Relaxed structures: I-42m Cu2CdSiTe4(110) on Pm-3m BaSnO3(110)

1 cell of Cu2CdSiTe4(110) on 2 of BaSnO3(110), with [1-1-1] along [1-11]; the film is strained by −1.1% and −4.7% in the plane and +2.2% along its normal. The learned potential PET-MAD placed the film on the substrate, for up to three pairs of terminations. DFT then relaxed up to 6 Å on each side of the interface, with the rest of the substrate held and the rest of the film rigid, and the same atoms of each slab alone.

The interface (14 Ba, 6 Cd, 12 Cu, 42 O, 6 Si, 14 Sn and 24 Te atoms), relaxed in r2SCAN+rVV10:
118
Lattice="4.1233 5.8312 0 -4.1233 5.8312 0 0 0 61.44" pbc="T T F"
O -2.061 4.471 6.813
O 2.063 4.471 6.813
Ba 0.001 5.684 7.822
Ba 0.001 11.515 7.822
O 0.001 2.621 7.965
O 0.001 8.452 7.965
Sn -2.06 2.974 8.062
Sn 2.063 2.974 8.062
O -2.061 7.136 9.261
O 2.062 7.136 9.261
O -2.065 4.23 9.634
O 2.058 4.23 9.634
O -0.001 0.017 10.893
Ba -0.003 2.889 10.943
Sn -2.062 5.826 10.897
O -0.001 5.848 10.893
Sn 2.061 5.826 10.897
Ba -0.002 8.72 10.943
O -2.062 4.373 12.366
O 2.062 4.373 12.366
O -2.062 7.289 12.366
O 2.062 7.289 12.366
Ba 0 0 13.823
Sn -2.062 2.916 13.823
O 0 2.916 13.823
Sn 2.062 2.916 13.823
Ba 0 5.831 13.823
O 0 8.747 13.823
O -2.062 4.373 15.281
O 2.062 4.373 15.281
O -2.062 7.289 15.281
O 2.062 7.289 15.281
O 0 0 16.739
Ba 0 2.916 16.739
Sn -2.062 5.831 16.739
O 0 5.831 16.739
Sn 2.062 5.831 16.739
Ba 0 8.747 16.739
O -2.062 4.373 18.197
O 2.062 4.373 18.197
O -2.062 7.289 18.197
O 2.062 7.289 18.197
Ba 0 0 19.654
Sn -2.062 2.916 19.654
O 0 2.916 19.654
Sn 2.062 2.916 19.654
Ba 0 5.831 19.654
O 0 8.747 19.654
O -2.062 4.373 21.112
O 2.062 4.373 21.112
O -2.062 7.289 21.112
O 2.062 7.289 21.112
Ba 0.017 2.901 22.541
Ba -0.012 8.723 22.539
O 0 0.023 22.591
Sn -2.059 5.832 22.564
O 0.002 5.829 22.61
Sn 2.061 5.817 22.573
O -2.094 4.313 23.946
O 2.095 4.265 23.914
O -2.044 7.197 24.149
O 2.053 7.154 24.191
O 0.001 2.777 25.401
Sn -2.057 2.947 25.417
Sn 2.067 2.976 25.484
O 0.008 8.561 25.513
Ba 0.038 11.574 25.48
Ba -0.056 5.775 25.567
O 2.068 4.657 26.643
O -2.024 4.354 26.794
Te -2.834 7.492 28.248
Cu -1.638 4.217 28.624
Cd 2.22 4.368 28.744
Si -2.158 6.048 30.211
Te 0.359 9.908 30.249
Te 0.013 4.781 30.438
Te -2.171 7.596 32.248
Cu -0.168 3.127 32.411
Te 2.087 7.252 32.452
Cu 0.064 8.76 32.531
Te 0.176 4.362 34.615
Cd -2.035 6.038 34.613
Si 2.082 5.992 34.614
Te -0.125 10.204 34.617
Te 2.058 7.514 36.635
Cu -0.004 3.125 36.83
Cu -0.005 8.951 36.825
Te -2.068 7.512 37.014
Te -0.125 4.373 39.038
Si -2.041 5.992 39.036
Cd 2.088 6.038 39.035
Te 0.176 10.193 39.037
Te -2.065 7.514 41.057
Cu -0.005 3.12 41.247
Cu -0.004 8.957 41.252
Te 2.056 7.512 41.436
Te 0.176 4.362 43.459
Cd -2.035 6.038 43.457
Si 2.082 5.992 43.458
Te -0.125 10.204 43.461
Te 2.058 7.514 45.479
Cu -0.004 3.125 45.674
Cu -0.005 8.951 45.669
Te -2.068 7.512 45.858
Te -0.125 4.373 47.883
Si -2.041 5.992 47.88
Cd 2.088 6.038 47.879
Te 0.176 10.193 47.881
Te -2.065 7.583 49.831
Cu 0.123 8.825 50.005
Cu -0.027 3.294 50.251
Te 2.179 7.41 50.345
Cd -1.755 5.529 51.618
Te -0.059 10.172 52.152
Si 2.119 5.966 52.477
Te 0.352 4.174 52.631
Cu 0.851 8.639 53.797
Te 2.508 7.104 54.617

The strained slab of I-42m Cu2CdSiTe4(110) alone (6 Cd, 12 Cu, 6 Si and 24 Te atoms), relaxed in r2SCAN+rVV10:
48
Lattice="4.1233 5.8312 0 -4.1233 5.8312 0 0 0 40.32" pbc="T T F"
Te -1.64 7.096 6.784
Cu 0.834 2.808 7.594
Te 0.343 10.018 8.791
Si -1.998 5.975 8.939
Te -0.06 4.334 9.241
Cd 2.355 5.543 9.78
Te -1.946 7.413 11.07
Cu -0.025 9.116 11.162
Cu 0.119 2.999 11.391
Te 2.059 7.583 11.577
Te 0.182 4.35 13.528
Cd -2.029 6.027 13.525
Si 2.088 5.981 13.527
Te -0.119 10.193 13.529
Te 2.064 7.503 15.548
Cu 0.002 3.114 15.742
Cu 0.001 8.94 15.738
Te -2.062 7.501 15.927
Si -2.035 5.981 17.949
Cd 2.094 6.027 17.947
Te 0.182 10.181 17.95
Te -0.119 4.362 17.951
Te -2.059 7.503 19.97
Cu 0.001 3.109 20.16
Cu 0.002 8.945 20.164
Te 2.061 7.501 20.349
Te 0.182 4.35 22.372
Cd -2.029 6.027 22.369
Si 2.088 5.981 22.371
Te -0.119 10.193 22.373
Te 2.064 7.503 24.392
Cu 0.002 3.114 24.587
Cu 0.001 8.94 24.582
Te -2.062 7.501 24.771
Te -0.119 4.362 26.795
Si -2.035 5.981 26.793
Cd 2.094 6.027 26.792
Te 0.182 10.181 26.794
Te -2.06 7.572 28.744
Cu 0.129 8.814 28.918
Cu -0.021 3.283 29.164
Te 2.185 7.399 29.258
Cd -1.75 5.518 30.531
Te -0.053 10.16 31.065
Si 2.124 5.955 31.39
Te 0.358 4.163 31.544
Cu 0.857 8.627 32.71
Te 2.514 7.093 33.53
